Relaxed crystal structures

Sr2YBiO6 (P21/c), relaxed in r2SCAN:
{"group": "P2_1/n", "cell": {"a": 5.893, "b": 6.009, "c": 8.391, "beta": 90.14}, "sites": [["Sr", "4e", 0.989, 0.0429, 0.2499], ["Y", "2c", 0, 0.5, 0], ["Bi", "2b", 0.5, 0, 0], ["O", "4e", 0.0916, 0.4682, 0.2585], ["O", "4e", 0.6968, 0.285, 0.0501], ["O", "4e", 0.2145, 0.2002, 0.9527]]}

Sr2BiScO6 (P21/c), relaxed in r2SCAN:
{"group": "P2_1/n", "cell": {"a": 5.787, "b": 5.828, "c": 8.193, "beta": 89.97}, "sites": [["Sr", "4e", 0.9924, 0.0331, 0.2498], ["Sc", "2c", 0, 0.5, 0], ["Bi", "2b", 0.5, 0, 0], ["O", "4e", 0.0754, 0.4811, 0.25], ["O", "4e", 0.7136, 0.2855, 0.0399], ["O", "4e", 0.2145, 0.2149, 0.9601]]}

SrBiO2I (Cmcm), relaxed in r2SCAN:
{"group": "Cmcm", "cell": {"a": 5.907, "b": 13.692, "c": 5.771}, "sites": [["Sr", "4c", 0, 0.4071, 0.25], ["Bi", "4c", 0, 0.0731, 0.25], ["I", "4c", 0, 0.7443, 0.25], ["O", "8e", 0.2304, 0, 0]]}

Sr2CdTeO6 (P21/c), relaxed in r2SCAN:
{"group": "P2_1/n", "cell": {"a": 5.765, "b": 5.842, "c": 8.161, "beta": 90.09}, "sites": [["Sr", "4e", 0.9916, 0.0394, 0.2494], ["Cd", "2c", 0, 0.5, 0], ["Te", "2b", 0.5, 0, 0], ["O", "4e", 0.0793, 0.4747, 0.2713], ["O", "4e", 0.6857, 0.2678, 0.0455], ["O", "4e", 0.2316, 0.1901, 0.9617]]}

Sr3Hg4CdO8 (R-3m), relaxed in r2SCAN:
{"group": "R-3m", "cell": {"a": 7.485, "c": 18.967}, "sites": [["Hg", "3a", 0, 0, 0], ["Hg", "9e", 0.5, 0, 0], ["Cd", "3b", 0, 0, 0.5], ["Sr", "9d", 0.5, 0, 0.5], ["O", "6c", 0, 0, 0.1031], ["O", "18h", 0.4919, 0.5081, 0.1037]]}

Sr2Hg3CdO6 (P63/mcm), relaxed in SCAN:
{"group": "P6_3/mcm", "cell": {"a": 6.415, "c": 12.574}, "sites": [["Cd", "2b", 0, 0, 0], ["Sr", "4d", "1/3", "2/3", 0], ["Hg", "6g", 0.3111, 0, 0.25], ["O", "12k", 0.3139, 0, 0.0943]]}

Sr2Hg3CdO6 (C2/m), relaxed in SCAN:
{"group": "C2/m", "cell": {"a": 6.408, "b": 11.111, "c": 6.628, "beta": 108.5}, "sites": [["Cd", "2a", 0, 0, 0], ["Sr", "4g", 0, 0.3329, 0], ["Hg", "2d", 0.5, 0, 0.5], ["Hg", "4h", 0, 0.1546, 0.5], ["O", "4i", 0.3782, 0, 0.1892], ["O", "8j", 0.9046, 0.1565, 0.1886]]}

Sr2HgWO6 (P21/c), relaxed in SCAN:
{"group": "P2_1/n", "cell": {"a": 5.88, "b": 6.255, "c": 7.689, "beta": 88.8}, "sites": [["Sr", "4e", 0.9881, 0.0642, 0.2494], ["Hg", "2c", 0, 0.5, 0], ["W", "2b", 0.5, 0, 0], ["O", "4e", 0.1028, 0.4555, 0.258], ["O", "4e", 0.6484, 0.2602, 0.0572], ["O", "4e", 0.2284, 0.154, 0.9568]]}

Sr2PbZrO6 (P21/c), relaxed in r2SCAN:
{"group": "P2_1/n", "cell": {"a": 5.829, "b": 5.913, "c": 8.281, "beta": 90.01}, "sites": [["Sr", "4e", 0.9909, 0.039, 0.2505], ["Zr", "2c", 0, 0.5, 0], ["Pb", "2b", 0.5, 0, 0], ["O", "4e", 0.0835, 0.4748, 0.2452], ["O", "4e", 0.7133, 0.2952, 0.043], ["O", "4e", 0.2038, 0.2147, 0.9546]]}
